Relaxed structures from a DFT study of an adatom of Ti on free-standing monolayer GaS

They can include metastable forms and reference structures, such as a clean host or a free molecule. Learned potentials proposed many of the starting structures, and made any amorphous part.

A slab (Ga72S72Ti, charge +1, net moment 3 μB), relaxed in HSE06:
145
Lattice="21.5908 0 0 -10.7954 18.6982 0 0 0 21" pbc="T T F"
S 0 2.115 7.393
S -1.803 5.203 7.447
S 1.803 5.203 7.446
S -5.393 11.42 7.447
S 5.393 11.42 7.447
S -7.165 14.525 7.393
S -3.589 14.543 7.446
S 3.589 14.543 7.446
S 7.165 14.525 7.393
S 10.795 14.52 7.381
S -8.976 17.672 7.381
S 8.976 17.672 7.382
S 3.606 2.079 7.456
S 7.201 2.08 7.46
S 10.795 2.08 7.462
S 14.39 2.08 7.46
S 17.985 2.079 7.457
S 5.401 5.194 7.458
S 8.998 5.194 7.462
S 12.593 5.194 7.462
S 16.19 5.194 7.458
S -3.6 8.31 7.453
S 0 8.313 7.45
S 3.6 8.31 7.453
S 7.199 8.308 7.458
S 10.795 8.307 7.46
S 14.392 8.308 7.458
S -1.797 11.426 7.45
S 1.797 11.426 7.45
S 8.999 11.421 7.457
S 12.592 11.421 7.457
S 0 14.545 7.453
S -5.394 17.666 7.456
S -1.798 17.663 7.458
S 1.798 17.663 7.458
S 5.394 17.666 7.456
Ga 0 0.021 8.384
Ga -8.978 15.572 8.383
Ga 8.978 15.572 8.384
Ga 3.598 0.001 8.502
Ga 7.206 0.007 8.524
Ga 10.795 0.004 8.525
Ga 14.385 0.007 8.524
Ga 17.993 0.001 8.502
Ga -1.8 3.127 8.496
Ga 1.8 3.127 8.495
Ga 5.407 3.122 8.524
Ga 9 3.119 8.528
Ga 12.591 3.119 8.528
Ga 16.184 3.122 8.524
Ga -3.602 6.237 8.519
Ga 0 6.239 8.512
Ga 3.602 6.237 8.519
Ga 7.2 6.232 8.525
Ga 10.795 6.23 8.528
Ga 14.391 6.232 8.525
Ga -5.397 9.345 8.519
Ga -1.799 9.35 8.517
Ga 1.799 9.35 8.517
Ga 5.397 9.345 8.519
Ga 8.997 9.339 8.524
Ga 12.594 9.339 8.524
Ga -7.189 12.461 8.496
Ga -3.594 12.464 8.512
Ga 0 12.466 8.517
Ga 3.594 12.464 8.512
Ga 7.189 12.461 8.496
Ga 10.795 12.467 8.502
Ga -5.389 15.578 8.496
Ga -1.795 15.584 8.519
Ga 1.795 15.584 8.519
Ga 5.389 15.578 8.495
Ga 0 0.057 10.834
Ga -8.948 15.554 10.833
Ga 8.948 15.554 10.834
Ga 3.645 0.028 10.978
Ga 7.212 0.008 10.986
Ga 10.795 0.004 10.988
Ga 14.379 0.008 10.986
Ga 17.945 0.028 10.978
Ga -1.804 3.129 10.959
Ga 1.804 3.129 10.959
Ga 5.411 3.126 10.986
Ga 9 3.119 10.991
Ga 12.591 3.119 10.991
Ga 16.18 3.126 10.986
Ga -3.602 6.236 10.981
Ga 0 6.238 10.974
Ga 3.602 6.236 10.981
Ga 7.2 6.232 10.988
Ga 10.795 6.229 10.991
Ga 14.391 6.232 10.988
Ga -5.397 9.346 10.981
Ga -1.799 9.35 10.979
Ga 1.799 9.35 10.979
Ga 5.397 9.346 10.981
Ga 8.995 9.333 10.986
Ga 12.596 9.333 10.986
Ga 10.795 12.412 10.978
Ga -7.189 12.457 10.959
Ga -3.595 12.464 10.974
Ga 0 12.466 10.979
Ga 3.595 12.464 10.974
Ga 7.189 12.457 10.959
Ga -5.386 15.581 10.959
Ga -1.795 15.584 10.981
Ga 1.795 15.584 10.981
Ga 5.385 15.581 10.959
S 10.795 14.616 11.95
S -9.058 17.624 11.949
S 9.058 17.624 11.949
S 0 2.057 12.009
S 3.593 2.083 12.047
S 17.998 2.083 12.047
S -1.797 5.189 12.04
S 1.797 5.189 12.04
S -3.598 8.311 12.049
S 0 8.309 12.046
S 3.598 8.311 12.049
S -5.402 11.432 12.04
S -1.801 11.428 12.046
S 1.801 11.428 12.046
S 5.402 11.432 12.04
S 8.99 11.43 12.047
S 12.601 11.43 12.047
S -3.605 14.545 12.04
S 0 14.543 12.049
S 3.605 14.545 12.04
S -7.215 14.554 12.01
S 7.215 14.554 12.01
S -5.397 17.653 12.047
S 5.397 17.653 12.047
S 7.197 2.078 12.059
S 10.795 2.078 12.059
S 14.394 2.078 12.059
S 5.396 5.196 12.055
S 8.996 5.195 12.059
S 12.595 5.195 12.059
S 16.194 5.196 12.055
S 7.195 8.311 12.055
S 10.795 8.311 12.059
S 14.396 8.311 12.055
S -1.799 17.658 12.055
S 1.798 17.658 12.055
Ti 10.796 16.623 13.619

A slab (Ga72S72Ti, net moment 2 μB), relaxed in HSE06:
145
Lattice="21.5908 0 0 -10.7954 18.6982 0 0 0 21" pbc="T T F"
S -8.889 17.58 7.618
S 8.888 17.581 7.621
S 0 2.067 7.839
S 8.991 5.173 7.847
S 12.6 5.173 7.848
S -3.582 8.282 7.844
S 3.581 8.283 7.842
S 7.186 8.279 7.832
S 10.795 8.278 7.819
S 14.405 8.279 7.833
S -5.382 11.397 7.81
S -1.794 11.406 7.841
S 1.792 11.406 7.84
S 5.38 11.397 7.808
S 8.989 11.391 7.791
S 12.601 11.391 7.792
S -7.17 14.5 7.791
S -3.587 14.531 7.819
S -0.001 14.536 7.834
S 3.586 14.531 7.819
S 7.168 14.5 7.791
S 10.795 14.51 7.775
S -5.39 17.658 7.841
S -1.8 17.658 7.841
S 1.799 17.658 7.842
S 5.39 17.659 7.843
S 7.173 2.075 7.868
S 10.795 2.07 7.858
S 14.418 2.075 7.869
S 5.386 5.167 7.862
S 16.205 5.166 7.864
S -0.001 8.278 7.871
S 3.538 2.092 7.971
S 18.054 2.09 7.974
S -1.783 5.13 8.005
S 1.782 5.131 8.005
Ga 10.796 18.509 8.558
Ga 10.795 12.43 8.844
Ga -8.98 15.566 8.805
Ga 8.979 15.565 8.804
Ga 8.989 3.103 8.922
Ga 12.602 3.103 8.923
Ga 3.613 6.225 8.948
Ga 7.189 6.21 8.914
Ga 10.795 6.211 8.904
Ga 14.401 6.209 8.915
Ga -5.387 9.328 8.892
Ga -1.796 9.332 8.922
Ga 1.795 9.332 8.921
Ga 5.386 9.328 8.891
Ga 8.994 9.322 8.877
Ga 12.597 9.322 8.877
Ga 7.188 12.428 8.861
Ga 14.402 12.428 8.862
Ga -3.598 12.451 8.887
Ga -0.001 12.457 8.901
Ga 3.596 12.451 8.887
Ga -5.392 15.563 8.876
Ga -1.799 15.575 8.898
Ga 1.798 15.575 8.898
Ga 5.391 15.562 8.877
Ga -7.225 18.653 8.887
Ga -3.596 18.691 8.917
Ga -0.001 18.688 8.914
Ga 3.595 18.691 8.918
Ga 7.225 18.653 8.891
Ga 5.386 3.111 8.964
Ga 16.205 3.11 8.966
Ga -0.001 6.239 9.015
Ga 17.978 6.224 8.95
Ga -1.708 3.045 9.095
Ga 1.708 3.044 9.093
Ga -0.011 0.144 10.939
Ga 8.998 9.33 11.338
Ga 12.593 9.329 11.339
Ga 7.197 12.443 11.32
Ga 10.795 12.42 11.304
Ga 14.391 12.445 11.321
Ga -3.607 12.469 11.349
Ga 3.605 12.468 11.349
Ga 9.01 15.545 11.275
Ga 12.579 15.549 11.276
Ga -5.404 15.57 11.336
Ga 5.402 15.568 11.336
Ga 5.387 3.122 11.423
Ga 8.991 3.105 11.385
Ga 12.6 3.105 11.385
Ga 16.205 3.121 11.425
Ga 7.198 6.219 11.377
Ga 10.795 6.217 11.365
Ga 14.393 6.218 11.378
Ga 3.639 6.287 11.395
Ga 17.953 6.285 11.397
Ga -5.405 9.36 11.354
Ga -1.805 9.365 11.387
Ga 1.804 9.365 11.386
Ga 5.404 9.359 11.352
Ga -0.001 12.473 11.362
Ga -1.803 15.58 11.36
Ga 1.801 15.58 11.36
Ga -7.217 18.68 11.362
Ga -3.598 18.693 11.376
Ga -0.002 18.688 11.375
Ga 3.594 18.693 11.377
Ga 7.214 18.677 11.367
Ga -0.001 6.289 11.465
Ga -1.679 3.123 11.61
Ga 1.682 3.128 11.608
S 10.795 14.509 12.346
S 10.795 2.066 12.444
S 9.001 5.186 12.442
S 12.589 5.186 12.443
S 7.201 8.31 12.417
S 10.795 8.301 12.415
S 14.389 8.309 12.419
S -5.411 11.435 12.413
S 5.409 11.434 12.413
S 8.999 11.412 12.391
S 12.591 11.411 12.391
S -1.808 11.452 12.429
S 1.806 11.451 12.429
S -7.214 14.522 12.37
S -3.61 14.543 12.416
S -0.001 14.548 12.426
S 3.607 14.542 12.416
S 7.212 14.518 12.369
S -8.987 17.583 12.394
S -5.405 17.643 12.411
S 1.798 17.649 12.439
S 5.4 17.642 12.413
S 8.972 17.571 12.409
S -1.802 17.65 12.439
S 3.581 2.04 12.471
S 18.01 2.039 12.474
S 7.195 2.064 12.461
S 14.395 2.064 12.462
S 5.41 5.202 12.477
S 16.181 5.201 12.478
S -1.863 5.311 12.484
S 1.864 5.314 12.482
S -3.623 8.36 12.457
S 0 8.379 12.49
S 3.623 8.361 12.456
S 0.004 2.766 13.182
Ti -0.01 0.357 13.382

A slab (Ga72S72Ti, net moment 4 μB), relaxed in HSE06:
145
Lattice="21.5908 0 0 -10.7954 18.6982 0 0 0 21" pbc="T T F"
S 0 2.109 7.436
S 3.604 2.08 7.433
S 17.988 2.08 7.432
S 10.795 14.536 7.433
S -8.973 17.647 7.436
S 8.972 17.646 7.435
S 7.196 2.077 7.464
S 10.796 2.076 7.463
S 14.395 2.077 7.464
S -1.796 5.208 7.452
S 1.797 5.208 7.453
S 5.396 5.196 7.461
S 8.996 5.193 7.46
S 12.595 5.194 7.461
S 16.195 5.195 7.462
S -3.597 8.314 7.463
S 0 8.317 7.469
S 3.597 8.314 7.463
S 7.195 8.311 7.463
S 10.795 8.31 7.461
S 14.396 8.311 7.463
S -5.395 11.426 7.462
S -1.797 11.429 7.461
S 1.797 11.429 7.46
S 5.394 11.426 7.462
S 8.994 11.426 7.463
S 12.596 11.427 7.463
S -7.187 14.539 7.456
S -3.595 14.541 7.468
S 0 14.541 7.462
S 3.595 14.54 7.468
S 7.187 14.539 7.455
S -5.388 17.652 7.454
S -1.798 17.657 7.462
S 1.797 17.656 7.462
S 5.388 17.651 7.453
Ga -0.001 0.005 8.39
Ga 3.617 0.006 8.508
Ga 7.2 -0.001 8.527
Ga 14.391 -0.001 8.526
Ga 17.972 0.006 8.507
Ga 1.816 3.135 8.511
Ga 5.391 3.117 8.522
Ga 8.996 3.116 8.526
Ga 12.595 3.116 8.526
Ga 16.201 3.116 8.522
Ga 19.775 3.135 8.511
Ga -3.598 6.235 8.527
Ga 0 6.235 8.526
Ga 3.598 6.235 8.527
Ga 7.197 6.232 8.525
Ga 10.795 6.232 8.526
Ga 14.394 6.232 8.525
Ga 8.996 9.348 8.526
Ga 12.595 9.348 8.526
Ga -5.394 9.351 8.528
Ga -1.8 9.357 8.53
Ga 1.8 9.357 8.53
Ga 5.394 9.351 8.528
Ga -7.194 12.463 8.527
Ga -3.594 12.461 8.53
Ga 0 12.465 8.53
Ga 3.593 12.461 8.53
Ga 7.194 12.463 8.527
Ga 10.795 12.469 8.521
Ga -5.397 15.582 8.526
Ga -1.794 15.58 8.53
Ga 1.794 15.58 8.53
Ga 5.397 15.582 8.526
Ga 8.992 15.564 8.509
Ga 12.598 15.565 8.508
Ga 0 18.694 8.528
Ga -0.001 0.006 10.829
Ga 3.636 0.02 10.967
Ga 7.204 0 10.989
Ga 14.387 0 10.989
Ga 17.955 0.019 10.967
Ga 1.829 3.143 10.968
Ga 5.402 3.123 10.985
Ga 8.998 3.117 10.987
Ga 12.593 3.117 10.987
Ga 16.188 3.122 10.984
Ga 19.761 3.143 10.967
Ga -3.6 6.237 10.988
Ga 0 6.225 10.985
Ga 3.599 6.237 10.989
Ga 7.198 6.233 10.986
Ga 10.795 6.232 10.988
Ga 14.393 6.233 10.986
Ga 8.996 9.347 10.987
Ga 12.595 9.347 10.987
Ga -5.392 9.352 10.989
Ga -1.801 9.355 10.99
Ga 1.801 9.355 10.99
Ga 5.392 9.352 10.989
Ga -7.193 12.459 10.989
Ga -3.595 12.461 10.99
Ga 0 12.465 10.994
Ga 3.595 12.461 10.99
Ga 7.193 12.46 10.989
Ga 10.795 12.457 10.985
Ga 8.992 15.543 10.968
Ga 12.598 15.541 10.968
Ga -5.405 15.586 10.985
Ga -1.794 15.581 10.99
Ga 1.794 15.581 10.989
Ga 5.405 15.586 10.985
Ga 0 18.693 10.989
S 0 2.061 12.033
S 0 8.308 12.049
S -3.602 14.545 12.049
S 3.602 14.545 12.049
S -9.005 17.666 12.02
S 9.006 17.667 12.022
S 3.603 2.082 12.06
S 7.199 2.076 12.052
S 10.796 2.076 12.053
S 14.392 2.076 12.052
S 17.987 2.082 12.06
S -1.802 5.196 12.059
S 1.802 5.196 12.059
S 5.397 5.197 12.054
S 8.996 5.194 12.054
S 12.595 5.194 12.054
S 16.194 5.197 12.053
S -3.598 8.313 12.058
S 3.598 8.314 12.058
S 7.196 8.311 12.052
S 10.795 8.31 12.054
S 14.395 8.311 12.052
S -5.395 11.425 12.059
S -1.798 11.429 12.061
S 1.798 11.428 12.062
S 5.395 11.425 12.059
S 8.994 11.426 12.053
S 12.597 11.425 12.053
S -7.198 14.538 12.057
S 0 14.541 12.06
S 7.198 14.539 12.057
S 10.795 14.537 12.061
S -5.396 17.663 12.056
S -1.797 17.658 12.059
S 1.797 17.657 12.059
S 5.395 17.662 12.057
Ti 10.799 18.687 13.568

A slab (Ga72S72Ti), relaxed in HSE06:
145
Lattice="21.5908 0 0 -10.7954 18.6982 0 0 0 21" pbc="T T F"
S 0.03 2.07 7.4
S -1.808 5.265 7.39
S 5.332 17.632 7.39
S 9.018 17.637 7.4
S 3.612 2.082 7.502
S 7.215 2.081 7.518
S 10.832 2.082 7.541
S 17.981 2.084 7.469
S 1.808 5.195 7.484
S 5.414 5.193 7.501
S 9.018 5.189 7.532
S 12.619 5.18 7.548
S -3.611 8.313 7.504
S 0.001 8.332 7.473
S 3.606 8.309 7.487
S 7.211 8.302 7.507
S 10.811 8.294 7.532
S 14.408 8.276 7.541
S -5.403 11.419 7.514
S -1.808 11.434 7.491
S 1.796 11.429 7.478
S 5.402 11.421 7.488
S 9.004 11.413 7.501
S 12.6 11.409 7.518
S -7.195 14.536 7.499
S -3.604 14.546 7.502
S -0.01 14.547 7.491
S 3.58 14.531 7.473
S 7.2 14.535 7.484
S 10.799 14.529 7.502
S -8.981 17.65 7.474
S -5.391 17.661 7.499
S -1.795 17.668 7.514
S 1.79 17.669 7.504
S 14.49 2.109 7.709
S 16.214 5.095 7.709
Ga -1.767 3.17 8.407
Ga 7.166 18.643 8.407
Ga 21.586 0.003 8.479
Ga 1.784 3.109 8.519
Ga -0.015 6.245 8.514
Ga 1.801 9.355 8.546
Ga 3.594 12.461 8.546
Ga 5.38 15.588 8.513
Ga 8.995 15.598 8.519
Ga 3.605 -0.002 8.554
Ga 7.201 0.002 8.576
Ga 10.801 0.001 8.593
Ga 5.413 3.121 8.572
Ga 9.02 3.111 8.595
Ga -3.568 6.247 8.596
Ga 3.608 6.234 8.553
Ga 7.211 6.228 8.579
Ga 10.821 6.218 8.607
Ga -5.396 9.343 8.593
Ga 5.405 9.345 8.558
Ga 9.007 9.339 8.579
Ga 12.611 9.331 8.595
Ga -1.805 9.354 8.554
Ga 10.799 12.449 8.573
Ga -3.603 12.467 8.568
Ga -0.003 12.467 8.551
Ga 7.2 12.456 8.553
Ga 14.394 12.461 8.576
Ga -8.992 15.577 8.554
Ga -5.4 15.583 8.566
Ga -1.803 15.585 8.568
Ga 1.792 15.584 8.554
Ga 3.601 18.665 8.596
Ga 12.614 3.122 8.65
Ga 14.398 6.212 8.65
Ga 16.343 3.03 8.878
Ga 17.838 0.098 10.834
Ga 19.63 3.2 10.834
Ga -10.771 18.684 10.943
Ga 3.596 0.007 11.014
Ga 7.191 0.002 11.037
Ga 5.394 3.123 11.034
Ga 1.786 3.156 10.989
Ga 3.604 6.238 11.014
Ga 7.204 6.23 11.041
Ga -0.019 6.252 10.974
Ga 5.402 9.347 11.02
Ga 9.002 9.344 11.041
Ga -1.8 9.362 11.017
Ga 1.8 9.356 11.006
Ga -7.201 12.47 11.037
Ga -3.604 12.471 11.029
Ga -0.003 12.467 11.013
Ga 3.592 12.461 11.006
Ga 7.195 12.457 11.014
Ga 10.787 12.466 11.034
Ga -5.408 15.588 11.029
Ga -1.807 15.583 11.029
Ga 1.787 15.576 11.017
Ga 5.372 15.589 10.974
Ga 8.955 15.573 10.989
Ga 12.587 15.58 11.014
Ga 9.004 3.109 11.058
Ga 12.612 3.116 11.099
Ga 10.816 6.221 11.072
Ga 14.403 6.218 11.099
Ga -3.58 6.262 11.057
Ga 12.605 9.345 11.058
Ga -5.397 9.352 11.056
Ga -0.002 18.696 11.056
Ga 3.582 18.667 11.057
Ga 16.49 2.945 11.466
S -0.067 2.046 12.069
S 14.38 2.025 12.137
S 3.56 2.089 12.075
S 7.181 2.077 12.106
S 10.788 2.065 12.137
S -1.767 5.2 12.059
S 1.78 5.206 12.061
S 5.39 5.198 12.098
S 8.994 5.191 12.117
S 16.231 5.232 12.137
S -3.582 8.342 12.116
S 0.007 8.319 12.065
S 3.595 8.312 12.079
S 7.195 8.311 12.099
S 10.797 8.313 12.117
S 14.4 8.323 12.137
S -5.401 11.441 12.105
S -1.798 11.437 12.085
S 1.798 11.427 12.077
S 5.395 11.428 12.079
S 8.989 11.431 12.098
S 12.587 11.44 12.106
S -3.61 14.55 12.094
S -0.008 14.536 12.085
S 3.594 14.532 12.065
S -7.213 14.554 12.095
S 7.177 14.554 12.061
S 10.766 14.57 12.075
S 1.78 17.629 12.116
S 5.408 17.628 12.059
S -9.011 17.668 12.067
S -5.415 17.667 12.095
S -1.814 17.655 12.105
S 8.99 17.733 12.069
S 12.598 5.192 12.173
Ti 19.088 1.444 12.587
S 17.431 2.402 13.61

A slab (Ga72S72Ti, charge -1, net moment 1 μB), relaxed in HSE06:
145
Lattice="21.5908 0 0 -10.7954 18.6982 0 0 0 21" pbc="T T F"
S 8.795 17.52 7.661
S -8.91 17.609 7.847
S 0.042 2.167 7.853
S 5.383 11.399 8.044
S 9.009 11.411 8.047
S 3.569 14.524 8.038
S 7.169 14.495 8.046
S 7.189 2.084 8.1
S 10.805 2.08 8.09
S 14.423 2.082 8.083
S 5.397 5.177 8.097
S 9.007 5.187 8.088
S 12.618 5.188 8.087
S 16.232 5.189 8.107
S -3.585 8.303 8.109
S -0.005 8.298 8.112
S 3.587 8.292 8.077
S 7.2 8.294 8.076
S 10.811 8.296 8.073
S 14.414 8.299 8.092
S -5.395 11.433 8.08
S -1.808 11.424 8.098
S 1.784 11.414 8.074
S 12.605 11.416 8.063
S -0.019 14.544 8.078
S -3.612 14.552 8.087
S 10.821 14.552 8.113
S 5.363 17.647 8.055
S -1.819 17.665 8.084
S 1.782 17.66 8.063
S 3.568 2.071 8.236
S 18.056 2.065 8.154
S -1.785 5.184 8.197
S 1.785 5.164 8.223
S -7.217 14.559 8.154
S -5.435 17.681 8.173
Ga 10.664 18.615 8.483
Ga 8.965 15.624 9.04
Ga 10.816 6.222 9.146
Ga 5.387 9.332 9.13
Ga 9.008 9.338 9.128
Ga 12.611 9.341 9.14
Ga 7.189 12.425 9.108
Ga 10.804 12.447 9.13
Ga -0.007 12.464 9.146
Ga 3.59 12.452 9.117
Ga 1.791 15.58 9.125
Ga 5.37 15.563 9.098
Ga 7.253 18.627 9.081
Ga -0.008 18.694 9.143
Ga 3.59 18.696 9.132
Ga 7.195 0.015 9.176
Ga -1.676 3.074 9.231
Ga 5.409 3.122 9.205
Ga 9.002 3.112 9.158
Ga 12.622 3.111 9.151
Ga 16.235 3.11 9.17
Ga -3.587 6.239 9.244
Ga 3.612 6.231 9.182
Ga 7.2 6.219 9.152
Ga 14.429 6.216 9.162
Ga -1.795 9.344 9.185
Ga 1.791 9.337 9.159
Ga -5.379 9.352 9.157
Ga -3.604 12.473 9.157
Ga 14.393 12.453 9.155
Ga -5.396 15.582 9.19
Ga -1.813 15.587 9.151
Ga -9.013 15.69 9.173
Ga -7.308 18.658 9.215
Ga 1.702 3.054 9.261
Ga -0.01 6.253 9.277
Ga 21.298 0.056 10.815
Ga 8.989 15.593 11.533
Ga 7.219 0.015 11.628
Ga 20.146 2.268 11.564
Ga 9.014 3.116 11.62
Ga 12.636 3.109 11.613
Ga 16.274 3.113 11.624
Ga 7.21 6.228 11.614
Ga 10.821 6.224 11.606
Ga 14.441 6.212 11.624
Ga 3.63 6.277 11.629
Ga 9.012 9.344 11.59
Ga 12.612 9.34 11.602
Ga -5.379 9.366 11.617
Ga 1.794 9.358 11.621
Ga 5.4 9.354 11.591
Ga 7.195 12.432 11.561
Ga 10.81 12.446 11.584
Ga -7.193 12.456 11.606
Ga -3.6 12.48 11.621
Ga 0.001 12.474 11.606
Ga 3.598 12.46 11.579
Ga -5.389 15.585 11.642
Ga -1.802 15.589 11.615
Ga 1.8 15.583 11.589
Ga 5.372 15.552 11.555
Ga 7.202 18.604 11.581
Ga 0.004 18.695 11.604
Ga 3.59 18.694 11.588
Ga 5.422 3.133 11.658
Ga -3.516 6.24 11.703
Ga -0.081 6.247 11.733
Ga -1.794 9.359 11.652
Ga -9.003 15.707 11.672
Ga -7.288 18.665 11.712
Ga 1.71 3.14 11.78
S 18.052 1.971 12.618
S 5.401 11.428 12.65
S 9.001 11.423 12.649
S 3.591 14.528 12.649
S 7.189 14.508 12.582
S 10.781 14.548 12.6
S 5.35 17.606 12.629
S 3.611 2.086 12.692
S 7.226 2.086 12.711
S 10.821 2.075 12.669
S 14.435 2.064 12.666
S 5.423 5.215 12.71
S 9.019 5.198 12.676
S 12.615 5.188 12.676
S 16.218 5.179 12.704
S 1.854 5.29 12.692
S 7.21 8.319 12.655
S 10.806 8.306 12.663
S 14.407 8.307 12.668
S -3.614 8.37 12.713
S 0.019 8.382 12.729
S 3.621 8.352 12.688
S -5.4 11.444 12.685
S 1.81 11.449 12.664
S 12.595 11.418 12.673
S -1.796 11.461 12.683
S -7.201 14.523 12.653
S -3.586 14.55 12.7
S 0.006 14.555 12.665
S -5.362 17.677 12.672
S -1.783 17.663 12.686
S 1.797 17.655 12.662
S -1.814 5.264 12.765
S 8.853 17.514 12.803
Ti 0.109 0.207 13.129
S -8.719 17.505 13.141
S 0.079 2.595 13.339

A slab (Ga72S72Ti, charge -1, net moment 1 μB), relaxed in HSE06:
145
Lattice="21.5908 0 0 -10.7954 18.6982 0 0 0 21" pbc="T T F"
S 0.019 2.085 7.295
S -1.807 5.27 7.271
S 0.002 8.34 7.339
S 1.793 11.43 7.336
S 3.574 14.526 7.339
S 5.328 17.628 7.27
S 8.999 17.639 7.295
S -8.989 17.655 7.344
S 3.606 2.088 7.384
S 7.216 2.083 7.397
S 10.84 2.08 7.423
S 18.014 2.065 7.367
S 1.809 5.196 7.361
S 5.42 5.192 7.379
S 9.031 5.184 7.413
S 12.637 5.169 7.435
S -3.611 8.317 7.381
S 3.611 8.307 7.355
S 7.221 8.297 7.381
S 10.821 8.285 7.413
S 14.414 8.271 7.423
S -5.409 11.424 7.386
S -1.814 11.439 7.36
S 5.407 11.417 7.355
S 9.009 11.409 7.379
S 12.599 11.407 7.397
S -7.205 14.541 7.375
S -0.018 14.549 7.36
S 7.2 14.533 7.361
S 10.79 14.531 7.384
S -3.613 14.551 7.373
S -5.4 17.667 7.375
S -1.802 17.67 7.386
S 1.787 17.667 7.381
S 14.503 2.097 7.586
S 16.231 5.09 7.586
Ga 3.589 0.003 8.431
Ga 21.571 0.012 8.359
Ga 1.77 3.111 8.414
Ga -1.771 3.186 8.361
Ga -0.019 6.248 8.386
Ga 3.607 6.231 8.426
Ga 5.411 9.342 8.426
Ga -1.806 9.355 8.424
Ga 1.802 9.357 8.407
Ga -3.609 12.47 8.438
Ga -0.005 12.468 8.415
Ga 3.593 12.459 8.407
Ga 7.203 12.459 8.426
Ga -5.41 15.589 8.44
Ga -1.809 15.588 8.438
Ga 1.79 15.585 8.424
Ga 5.375 15.591 8.386
Ga 8.986 15.61 8.414
Ga 12.587 15.588 8.431
Ga 7.15 18.639 8.361
Ga 7.195 0.003 8.452
Ga 10.801 -0.001 8.47
Ga 5.409 3.119 8.452
Ga 9.03 3.105 8.475
Ga 12.642 3.105 8.541
Ga -3.562 6.244 8.491
Ga 7.221 6.222 8.455
Ga 10.843 6.205 8.49
Ga 14.427 6.197 8.541
Ga -5.394 9.344 8.47
Ga 9.018 9.334 8.455
Ga 12.622 9.325 8.475
Ga 10.799 12.455 8.452
Ga 14.391 12.465 8.452
Ga 3.607 18.661 8.49
Ga 16.374 3.012 8.796
Ga 21.576 0.008 10.816
Ga 17.694 0.125 10.797
Ga 19.536 3.312 10.797
Ga -0.008 6.284 10.846
Ga 5.35 15.563 10.846
Ga 3.573 0.013 10.892
Ga 7.181 0.003 10.912
Ga 1.742 3.147 10.882
Ga 5.386 3.119 10.913
Ga 9.02 3.101 10.937
Ga 3.604 6.233 10.886
Ga 7.216 6.222 10.916
Ga 5.409 9.343 10.887
Ga 9.015 9.338 10.916
Ga 12.62 9.336 10.937
Ga -5.397 9.36 10.932
Ga -1.799 9.371 10.887
Ga 1.807 9.367 10.865
Ga -3.611 12.478 10.899
Ga -0.006 12.469 10.877
Ga 3.587 12.45 10.865
Ga 7.2 12.46 10.886
Ga 10.787 12.474 10.913
Ga 14.384 12.478 10.912
Ga -5.42 15.595 10.902
Ga -1.816 15.586 10.899
Ga 1.781 15.571 10.887
Ga 8.941 15.617 10.883
Ga 12.571 15.597 10.893
Ga -0.009 18.692 10.932
Ga 12.673 3.082 10.992
Ga 10.848 6.202 10.953
Ga 14.463 6.182 10.992
Ga -3.585 6.275 10.958
Ga 3.568 18.665 10.958
Ga 16.765 2.785 11.365
S -0.115 2.069 11.898
S 1.785 5.217 11.933
S 3.6 8.315 11.942
S 0.024 8.355 11.935
S 1.796 11.429 11.942
S 5.394 11.423 11.942
S 3.571 14.5 11.935
S 7.17 14.544 11.933
S -9.03 17.679 11.942
S 8.946 17.765 11.898
S 14.433 2.008 12.011
S 3.553 2.093 11.952
S 7.182 2.077 11.98
S 10.799 2.058 12.012
S 5.397 5.199 11.971
S 9.008 5.186 11.993
S 12.626 5.176 12.049
S 16.273 5.194 12.011
S -1.731 5.31 11.982
S 7.202 8.307 11.969
S 10.808 8.304 11.993
S 14.413 8.316 12.013
S -3.58 8.374 11.994
S -1.801 11.449 11.952
S 8.992 11.425 11.971
S 12.587 11.439 11.98
S -5.406 11.455 11.978
S -0.021 14.533 11.952
S -7.223 14.562 11.967
S -3.62 14.555 11.964
S 10.759 14.574 11.953
S 5.33 17.542 11.982
S 1.752 17.611 11.994
S -5.428 17.672 11.967
S -1.828 17.653 11.978
Ti 18.95 1.524 12.572
S 17.36 2.442 13.73
